Relaxed structures from a DFT study of B on Be's site next to interstitial H in BeO (P63mc)

They can include metastable forms, forms that only their symmetry keeps from distorting, and reference structures, such as a clean host or a free molecule. Many lattices were held, and may come from another functional. Learned potentials proposed many of the starting structures, and made any amorphous part.

A supercell with the defect (1 B, 51 Be, 1 H and 52 O atoms, charge -2), relaxed in HSE06:
105
Lattice="2.6907 -9.321 0 -9.4176 2.3303 0 0 -4.6605 -8.7411" pbc="T T T"
Be 0.007 -12.485 -8.734
Be -2.683 -7.813 -8.727
Be -6.739 -5.446 -8.737
Be -1.353 -5.445 -8.716
Be -4.057 -5.55 -8.631
O -6.72 -10.108 -7.092
O -4.031 -10.115 -7.103
O -1.345 -10.108 -7.09
O 1.337 -10.123 -7.114
O -5.391 -7.784 -7.094
O -2.686 -7.795 -7.07
O -0.006 -7.774 -7.096
O -6.722 -5.44 -7.098
O -1.352 -5.439 -7.084
O -8.069 -3.11 -7.112
O -5.39 -3.114 -7.079
O -2.701 -3.115 -7.07
O -4.048 -5.48 -7.025
Be -2.691 -10.881 -6.55
Be -6.731 -8.562 -6.563
Be -4.045 -8.564 -6.56
Be 1.356 -8.563 -6.581
Be 0 -6.202 -6.578
Be -1.347 -3.883 -6.551
Be -8.072 -1.56 -6.561
Be -0.011 -10.88 -6.542
Be -1.341 -8.552 -6.52
Be -5.395 -6.237 -6.518
Be -2.684 -6.23 -6.536
Be -6.734 -3.889 -6.546
Be -4.046 -3.895 -6.534
O 1.39 -8.578 -4.99
O 0.001 -6.15 -4.982
O -0.025 -10.853 -4.896
O -6.73 -8.556 -4.93
O -4.065 -8.561 -4.948
O -1.334 -8.517 -4.871
O -5.368 -6.225 -4.902
O -2.68 -6.181 -4.931
O -6.732 -3.869 -4.915
O -4.046 -3.867 -4.896
O -1.355 -3.861 -4.906
O -8.075 -1.543 -4.919
O -5.39 -1.537 -4.904
Be 1.353 -10.088 -4.385
Be -5.391 -7.766 -4.358
Be -2.736 -7.735 -4.353
Be 0.098 -7.707 -4.413
Be -1.338 -5.431 -4.383
Be -8.07 -3.099 -4.354
Be -5.391 -3.096 -4.353
Be -0.006 -3.101 -4.37
Be -6.74 -0.761 -4.368
Be -1.372 -10.051 -4.329
Be -6.73 -5.433 -4.304
Be -4.03 -5.428 -4.343
Be -2.7 -3.079 -4.327
O 0.54 -7.464 -2.997
O -3.046 -7.591 -2.864
O 1.378 -10.13 -2.779
O -6.512 -5.357 -2.755
O -5.465 -7.77 -2.721
O -3.996 -5.354 -2.71
O -1.319 -5.443 -2.742
O -5.379 -3.063 -2.715
O -2.686 -3.09 -2.706
O -0.014 -3.1 -2.721
O -8.012 -2.979 -2.714
O -4.172 -0.819 -2.671
O -6.761 -0.737 -2.719
H -1.317 -7.966 -2.323
Be 0.083 -6.205 -2.257
Be -4.09 -8.495 -2.223
Be -5.351 -6.188 -2.212
Be -2.703 -6.225 -2.231
Be -6.713 -3.906 -2.221
Be -1.366 -3.882 -2.205
Be -4.023 -3.837 -2.191
Be -5.461 -1.558 -2.16
Be -8.08 -1.504 -2.183
Be -0.035 -1.538 -2.199
Be 0.869 -8.697 -2.094
Be -2.699 -1.303 -2.086
B -0.942 -8.927 -1.839
O -0.001 -6.267 -0.555
O 1.376 -8.56 -0.464
O -2.676 -6.255 -0.54
O -5.359 -6.23 -0.535
O -6.731 -3.9 -0.538
O -4.038 -3.9 -0.518
O -1.344 -3.92 -0.535
O -8.087 -1.559 -0.521
O -5.414 -1.595 -0.502
O -0.019 -1.568 -0.528
O -6.747 0.761 -0.54
O -2.694 -1.617 -0.442
O -4.092 0.62 -0.367
Be -2.715 -7.807 -0.01
Be -6.716 -5.456 -0.033
Be -4.023 -5.463 -0.018
Be -1.336 -5.479 -0.023
Be 1.337 -5.471 -0.025
Be -5.399 -3.141 0
Be -0.015 -3.121 -0.002
Be -8.08 1.546 -0.02

A supercell with the defect (1 B, 51 Be, 1 H and 52 O atoms, charge -2), relaxed in PBEsol:
105
Lattice="2.6907 -9.321 0 -9.4176 2.3303 0 0 -4.6605 -8.7411" pbc="T T T"
Be -2.683 -7.816 -8.726
Be -6.739 -5.447 -8.737
Be -1.354 -5.445 -8.72
Be -4.058 -5.555 -8.632
O -6.718 -10.109 -7.092
O -4.031 -10.116 -7.102
O -1.345 -10.108 -7.093
O 1.337 -10.126 -7.118
O -5.391 -7.784 -7.094
O -2.686 -7.796 -7.072
O -0.006 -7.775 -7.098
O -6.721 -5.441 -7.099
O -1.354 -5.439 -7.087
O -8.069 -3.112 -7.112
O -5.391 -3.114 -7.078
O -2.702 -3.116 -7.075
O -4.05 -5.482 -7.023
Be -6.731 -8.563 -6.564
Be -4.046 -8.565 -6.561
Be 1.356 -8.566 -6.588
Be -0.002 -6.202 -6.583
Be -1.348 -3.883 -6.554
Be -8.072 -1.563 -6.559
Be -2.691 -10.882 -6.549
Be -0.011 -10.883 -6.544
Be -1.341 -8.554 -6.523
Be -5.398 -6.238 -6.515
Be -2.685 -6.232 -6.537
Be -6.735 -3.892 -6.544
Be -4.045 -3.897 -6.535
O 1.388 -8.583 -4.997
O -0.004 -6.148 -4.987
O -0.028 -10.853 -4.897
O -6.729 -8.557 -4.93
O -4.065 -8.562 -4.948
O -1.335 -8.514 -4.876
O -5.373 -6.225 -4.897
O -2.683 -6.182 -4.93
O -6.734 -3.873 -4.912
O -4.047 -3.868 -4.895
O -1.358 -3.86 -4.906
O -8.076 -1.547 -4.916
O -5.39 -1.537 -4.902
Be 1.352 -10.09 -4.388
Be -5.39 -7.767 -4.355
Be -2.735 -7.737 -4.357
Be 0.093 -7.71 -4.427
Be -1.341 -5.43 -4.384
Be -5.392 -3.098 -4.351
Be -0.006 -3.103 -4.37
Be -6.741 -0.763 -4.367
Be -1.372 -10.046 -4.329
Be -6.742 -5.437 -4.297
Be -4.032 -5.43 -4.341
Be -8.075 -3.107 -4.348
Be -2.702 -3.078 -4.328
O 0.554 -7.462 -3.015
O -3.04 -7.599 -2.862
O 1.379 -10.128 -2.782
O -5.464 -7.773 -2.717
O -6.517 -5.367 -2.741
O -3.993 -5.355 -2.707
O -1.32 -5.44 -2.743
O -5.379 -3.06 -2.713
O -2.689 -3.077 -2.702
O -0.017 -3.1 -2.721
O -8.013 -2.979 -2.709
O -4.174 -0.792 -2.673
O -6.763 -0.737 -2.718
H -1.303 -7.91 -2.302
Be 0.076 -6.211 -2.256
Be -4.089 -8.501 -2.217
Be -5.344 -6.194 -2.207
Be -2.696 -6.228 -2.227
Be -6.717 -3.906 -2.216
Be -1.368 -3.879 -2.204
Be -4.026 -3.835 -2.188
Be -5.462 -1.552 -2.16
Be -8.083 -1.502 -2.179
Be -0.037 -1.54 -2.197
Be 0.888 -8.69 -2.095
Be -2.701 -1.307 -2.091
B -0.934 -8.903 -1.833
O -0.001 -6.27 -0.559
O 1.387 -8.561 -0.465
O -2.674 -6.256 -0.54
O -5.354 -6.232 -0.533
O -6.73 -3.9 -0.538
O -4.038 -3.901 -0.518
O -1.345 -3.922 -0.536
O -8.088 -1.56 -0.52
O -5.413 -1.595 -0.505
O -0.02 -1.571 -0.529
O -6.749 0.758 -0.54
O -2.695 -1.617 -0.445
O -4.098 0.619 -0.363
Be -2.718 -7.807 -0.007
Be 0.007 -7.831 -0.006
Be -6.708 -5.456 -0.03
Be -4.02 -5.465 -0.017
Be -1.334 -5.481 -0.023
Be 1.336 -5.473 -0.028
Be -5.399 -3.141 0
Be -0.016 -3.122 -0.003
Be -8.08 1.544 -0.019

A supercell with the defect (1 B, 51 Be, 1 H and 52 O atoms, charge -2), relaxed in RPBE:
105
Lattice="2.6907 -9.321 0 -9.4176 2.3303 0 0 -4.6605 -8.7411" pbc="T T T"
Be -2.683 -7.816 -8.727
Be -6.739 -5.446 -8.738
Be -1.354 -5.444 -8.721
Be -4.056 -5.552 -8.634
O -6.718 -10.109 -7.093
O -4.031 -10.115 -7.103
O -1.345 -10.108 -7.093
O 1.337 -10.125 -7.118
O -5.391 -7.783 -7.094
O -2.686 -7.796 -7.071
O -0.007 -7.775 -7.098
O -6.721 -5.441 -7.099
O -1.354 -5.438 -7.087
O -8.069 -3.112 -7.112
O -5.392 -3.113 -7.077
O -2.701 -3.115 -7.074
O -4.05 -5.481 -7.023
Be -6.731 -8.563 -6.564
Be -4.045 -8.564 -6.561
Be 1.356 -8.566 -6.587
Be -0.002 -6.202 -6.583
Be -1.348 -3.883 -6.553
Be -8.072 -1.562 -6.559
Be -2.691 -10.881 -6.549
Be -0.011 -10.883 -6.544
Be -1.341 -8.553 -6.522
Be -5.398 -6.238 -6.516
Be -2.685 -6.232 -6.537
Be -6.735 -3.891 -6.544
Be -4.046 -3.896 -6.535
O 1.388 -8.582 -4.996
O -0.004 -6.148 -4.987
O -0.027 -10.853 -4.898
O -6.729 -8.557 -4.931
O -4.064 -8.562 -4.947
O -1.334 -8.514 -4.874
O -5.373 -6.225 -4.897
O -2.682 -6.183 -4.93
O -6.734 -3.874 -4.911
O -4.047 -3.867 -4.895
O -1.358 -3.86 -4.905
O -8.076 -1.547 -4.917
O -5.39 -1.537 -4.903
Be 1.352 -10.09 -4.389
Be -5.39 -7.767 -4.356
Be -2.733 -7.738 -4.354
Be 0.091 -7.71 -4.425
Be -1.341 -5.43 -4.383
Be -5.393 -3.098 -4.352
Be -0.006 -3.103 -4.37
Be -6.741 -0.763 -4.367
Be -1.372 -10.047 -4.331
Be -6.741 -5.438 -4.296
Be -4.032 -5.43 -4.342
Be -8.075 -3.106 -4.349
Be -2.703 -3.077 -4.327
O 0.544 -7.464 -3.01
O -3.032 -7.603 -2.858
O 1.381 -10.127 -2.783
O -5.462 -7.772 -2.718
O -6.524 -5.371 -2.74
O -3.995 -5.355 -2.708
O -1.321 -5.441 -2.741
O -5.38 -3.063 -2.714
O -2.689 -3.075 -2.701
O -0.017 -3.101 -2.721
O -8.014 -2.98 -2.709
O -4.175 -0.798 -2.68
O -6.763 -0.737 -2.718
H -1.304 -7.927 -2.299
Be 0.075 -6.21 -2.255
Be -4.087 -8.5 -2.217
Be -5.346 -6.194 -2.208
Be -2.696 -6.228 -2.227
Be -6.718 -3.908 -2.217
Be -1.368 -3.879 -2.204
Be -4.025 -3.834 -2.189
Be -5.462 -1.553 -2.161
Be -8.082 -1.502 -2.179
Be -0.036 -1.54 -2.197
Be 0.886 -8.692 -2.093
Be -2.701 -1.302 -2.091
B -0.928 -8.904 -1.836
O -0.002 -6.27 -0.56
O 1.387 -8.559 -0.467
O -2.674 -6.255 -0.54
O -5.355 -6.232 -0.533
O -6.73 -3.9 -0.538
O -4.038 -3.9 -0.518
O -1.345 -3.922 -0.537
O -8.088 -1.56 -0.52
O -5.412 -1.594 -0.506
O -0.019 -1.57 -0.529
O -6.748 0.759 -0.54
O -2.694 -1.618 -0.445
O -4.098 0.625 -0.359
Be -2.719 -7.804 -0.006
Be 0.007 -7.829 -0.004
Be -6.708 -5.455 -0.031
Be -4.021 -5.464 -0.018
Be -1.334 -5.481 -0.023
Be 1.336 -5.473 -0.028
Be -5.399 -3.141 -0.001
Be -0.016 -3.122 -0.004
Be -8.08 1.544 -0.02

A supercell with the defect (1 B, 51 Be, 1 H and 52 O atoms, charge -2), relaxed in r2SCAN:
105
Lattice="2.6907 -9.321 0 -9.4176 2.3303 0 0 -4.6605 -8.7411" pbc="T T T"
Be 0.009 -12.483 -8.731
Be -2.683 -7.812 -8.728
Be -6.738 -5.445 -8.737
Be -1.351 -5.445 -8.714
Be -4.057 -5.548 -8.63
O -6.72 -10.108 -7.092
O -4.032 -10.114 -7.104
O -1.345 -10.108 -7.09
O 1.337 -10.123 -7.114
O -5.391 -7.784 -7.094
O -2.686 -7.795 -7.07
O -0.006 -7.774 -7.095
O -6.722 -5.44 -7.097
O -1.353 -5.439 -7.084
O -8.069 -3.11 -7.112
O -5.391 -3.114 -7.078
O -2.7 -3.114 -7.069
O -4.048 -5.481 -7.024
Be -2.692 -10.881 -6.551
Be -6.731 -8.562 -6.563
Be -4.044 -8.563 -6.559
Be 1.357 -8.563 -6.579
Be 0 -6.201 -6.577
Be -8.072 -1.559 -6.561
Be -0.011 -10.88 -6.542
Be -1.341 -8.551 -6.521
Be -5.395 -6.237 -6.517
Be -2.684 -6.23 -6.534
Be -6.734 -3.889 -6.545
Be -4.046 -3.895 -6.534
Be -1.346 -3.883 -6.55
O 1.391 -8.578 -4.989
O 0.001 -6.148 -4.983
O -0.024 -10.853 -4.896
O -6.73 -8.556 -4.93
O -4.064 -8.562 -4.948
O -1.333 -8.516 -4.87
O -5.367 -6.226 -4.901
O -2.679 -6.181 -4.93
O -6.733 -3.869 -4.914
O -4.046 -3.866 -4.896
O -1.354 -3.861 -4.905
O -8.075 -1.542 -4.919
O -5.391 -1.537 -4.905
Be 1.353 -10.088 -4.385
Be -5.391 -7.767 -4.358
Be -2.734 -7.736 -4.35
Be 0.096 -7.707 -4.412
Be -1.338 -5.431 -4.383
Be -8.07 -3.098 -4.354
Be -5.391 -3.096 -4.353
Be -0.006 -3.101 -4.37
Be -6.74 -0.761 -4.369
Be -1.373 -10.051 -4.331
Be -6.731 -5.435 -4.301
Be -4.03 -5.427 -4.343
Be -2.7 -3.078 -4.327
O 0.538 -7.463 -2.997
O -3.048 -7.591 -2.864
O 1.378 -10.13 -2.78
O -6.515 -5.36 -2.753
O -5.467 -7.771 -2.721
O -3.998 -5.354 -2.711
O -1.319 -5.444 -2.743
O -5.381 -3.065 -2.715
O -2.686 -3.089 -2.706
O -0.015 -3.101 -2.722
O -8.012 -2.978 -2.714
O -4.174 -0.824 -2.68
O -6.761 -0.737 -2.719
H -1.327 -7.967 -2.317
Be 0.082 -6.206 -2.258
Be -4.088 -8.496 -2.223
Be -5.354 -6.189 -2.212
Be -2.703 -6.227 -2.231
Be -6.714 -3.908 -2.221
Be -1.366 -3.881 -2.205
Be -4.024 -3.837 -2.192
Be -5.461 -1.558 -2.163
Be -8.08 -1.504 -2.184
Be -0.035 -1.537 -2.2
Be 0.87 -8.695 -2.096
Be -2.7 -1.308 -2.091
B -0.936 -8.921 -1.843
O 0 -6.267 -0.555
O 1.378 -8.56 -0.464
O -2.675 -6.255 -0.54
O -5.358 -6.23 -0.535
O -6.731 -3.9 -0.538
O -4.038 -3.899 -0.518
O -1.344 -3.92 -0.535
O -8.087 -1.559 -0.521
O -5.413 -1.594 -0.503
O -0.018 -1.568 -0.527
O -6.747 0.761 -0.54
O -2.693 -1.616 -0.443
O -4.092 0.623 -0.358
Be -2.714 -7.807 -0.01
Be -6.716 -5.457 -0.034
Be -4.023 -5.463 -0.019
Be -1.335 -5.479 -0.025
Be 1.337 -5.471 -0.025
Be -5.399 -3.14 -0.001
Be -0.014 -3.121 -0.002
Be -8.079 1.546 -0.02
